Relaxed structures: Fm-3m LiBr(100) on Fm-3m SrSe(100)

5 cells of LiBr(100) on 4 of SrSe(100), with [031] along [011]; the film is strained by +2.8% and +2.8% in the plane and −1.5% along its normal. The learned potential PET-MAD placed the film on the substrate, for up to three pairs of terminations. DFT then relaxed up to 6 Å on each side of the interface, with the rest of the substrate held and the rest of the film rigid, and the same atoms of each slab alone.

The interface (35 Br, 35 Li, 24 Se and 24 Sr atoms), relaxed in r2SCAN+rVV10:
118
Lattice="8.8405 0 0 0 8.8405 0 0 0 50.4" pbc="T T F"
Se 0.001 0.004 7.634
Se 4.421 0.004 7.634
Se 0.001 4.425 7.634
Se 4.421 4.425 7.634
Sr 2.212 2.214 7.715
Sr 6.632 2.214 7.715
Sr 2.212 6.634 7.715
Sr 6.632 6.634 7.715
Sr 0.005 0.005 10.753
Sr 4.425 0.005 10.753
Se 2.211 2.214 10.778
Se 6.631 2.214 10.778
Sr 0.005 4.425 10.753
Sr 4.425 4.425 10.753
Se 2.211 6.634 10.778
Se 6.631 6.634 10.778
Se 0 0 13.889
Se 4.42 0 13.889
Sr 2.21 2.21 13.889
Sr 6.63 2.21 13.889
Se 0 4.42 13.889
Se 4.42 4.42 13.889
Sr 2.21 6.63 13.889
Sr 6.63 6.63 13.889
Sr 0 0 17.014
Sr 4.42 0 17.014
Se 2.21 2.21 17.014
Se 6.63 2.21 17.014
Sr 0 4.42 17.014
Sr 4.42 4.42 17.014
Se 2.21 6.63 17.014
Se 6.63 6.63 17.014
Se 0.003 0.006 20.135
Se 4.411 0.009 20.136
Sr 2.205 2.212 20.14
Sr 6.627 2.211 20.145
Se 0.001 4.415 20.137
Se 4.409 4.416 20.137
Sr 2.207 6.632 20.144
Sr 6.627 6.632 20.133
Sr 4.444 0.023 23.212
Sr 8.8 4.404 23.215
Sr 4.393 4.454 23.214
Se 6.625 6.631 23.237
Sr 0.012 8.81 23.213
Se 2.198 2.215 23.329
Se 6.622 2.208 23.261
Se 2.205 6.636 23.259
Li 2.192 2.234 25.894
Br 4.647 0.995 26.467
Br 8.483 3.484 26.471
Br 3.398 4.722 26.468
Br 0.907 8.561 26.467
Li 7.192 0.354 26.781
Li 5.951 4.152 26.813
Li 0.206 6.038 26.807
Li 4.002 7.279 26.785
Br 6.544 6.671 26.891
Br 7.41 0.555 29.336
Li 4.679 1.305 29.255
Br 2.141 2.235 29.297
Li 8.445 3.175 29.256
Br 5.714 3.927 29.348
Li 3.069 4.772 29.253
Br 0.452 5.811 29.343
Br 3.823 7.506 29.34
Li 1.201 8.539 29.258
Li 6.533 6.671 29.407
Li 7.443 0.47 31.997
Br 4.791 1.355 31.997
Li 2.139 2.239 31.997
Br 8.327 3.123 31.997
Li 5.675 4.007 31.997
Br 3.023 4.891 31.997
Li 0.371 5.775 31.997
Br 6.559 6.659 31.997
Li 3.907 7.543 31.997
Br 1.255 8.427 31.997
Br 7.443 0.47 34.676
Li 4.791 1.355 34.676
Br 2.139 2.239 34.676
Li 8.327 3.123 34.676
Br 5.675 4.007 34.676
Li 3.023 4.891 34.676
Br 0.371 5.775 34.676
Li 6.559 6.659 34.676
Br 3.907 7.543 34.676
Li 1.255 8.427 34.676
Li 7.443 0.47 37.355
Br 4.791 1.355 37.355
Li 2.139 2.239 37.355
Br 8.327 3.123 37.355
Li 5.675 4.007 37.355
Br 3.023 4.891 37.355
Li 0.371 5.775 37.355
Br 6.559 6.659 37.355
Li 3.907 7.543 37.355
Br 1.255 8.427 37.355
Br 7.442 0.467 39.995
Br 2.138 2.235 39.995
Br 5.674 4.003 39.995
Br 0.369 5.771 39.995
Br 3.906 7.539 39.995
Li 4.807 1.363 40.073
Li 8.344 3.131 40.073
Li 3.039 4.899 40.073
Li 6.575 6.667 40.073
Li 1.271 8.436 40.073
Li 7.448 0.473 42.532
Li 2.144 2.242 42.532
Li 5.68 4.01 42.532
Li 0.376 5.778 42.532
Li 3.912 7.546 42.532
Br 4.793 1.352 42.75
Br 8.329 3.12 42.75
Br 3.025 4.888 42.75
Br 6.561 6.656 42.75
Br 1.257 8.425 42.75

The strained slab of Fm-3m LiBr(100) alone (35 Br and 35 Li atoms), relaxed in r2SCAN+rVV10:
70
Lattice="8.8405 0 0 0 8.8405 0 0 0 30.24" pbc="T T F"
Br 4.781 1.361 7.047
Br 8.317 3.129 7.047
Br 3.013 4.897 7.047
Br 6.549 6.665 7.047
Br 1.245 8.433 7.047
Li 7.434 0.478 7.264
Li 2.13 2.246 7.264
Li 5.666 4.014 7.264
Li 0.362 5.782 7.264
Li 3.898 7.551 7.264
Li 4.782 1.363 9.723
Li 8.318 3.131 9.723
Li 3.014 4.9 9.723
Li 6.55 6.668 9.723
Li 1.246 8.436 9.723
Br 7.433 0.477 9.802
Br 2.128 2.246 9.802
Br 5.665 4.014 9.802
Br 0.36 5.782 9.802
Br 3.897 7.55 9.802
Li 7.432 0.479 12.441
Br 4.78 1.363 12.441
Li 2.128 2.248 12.441
Br 8.316 3.131 12.441
Li 5.664 4.016 12.441
Br 3.012 4.9 12.441
Li 0.359 5.784 12.441
Br 6.548 6.668 12.441
Li 3.896 7.552 12.441
Br 1.243 8.436 12.441
Br 7.432 0.479 15.12
Li 4.78 1.363 15.12
Br 2.128 2.248 15.12
Li 8.316 3.131 15.12
Br 5.664 4.016 15.12
Li 3.012 4.9 15.12
Br 0.359 5.784 15.12
Li 6.548 6.668 15.12
Br 3.896 7.552 15.12
Li 1.243 8.436 15.12
Li 7.432 0.479 17.799
Br 4.78 1.363 17.799
Li 2.128 2.248 17.799
Br 8.316 3.131 17.799
Li 5.664 4.016 17.799
Br 3.012 4.9 17.799
Li 0.359 5.784 17.799
Br 6.548 6.668 17.799
Li 3.896 7.552 17.799
Br 1.243 8.436 17.799
Br 7.431 0.476 20.438
Br 2.126 2.244 20.438
Br 5.663 4.012 20.438
Br 0.358 5.78 20.438
Br 3.894 7.548 20.438
Li 4.796 1.372 20.517
Li 8.332 3.14 20.517
Li 3.028 4.908 20.517
Li 6.564 6.676 20.517
Li 1.26 8.444 20.517
Li 7.437 0.482 22.976
Li 2.132 2.25 22.976
Li 5.669 4.019 22.976
Li 0.364 5.787 22.976
Li 3.901 7.555 22.976
Br 4.782 1.361 23.193
Br 8.318 3.129 23.193
Br 3.014 4.897 23.193
Br 6.55 6.665 23.193
Br 1.246 8.433 23.193
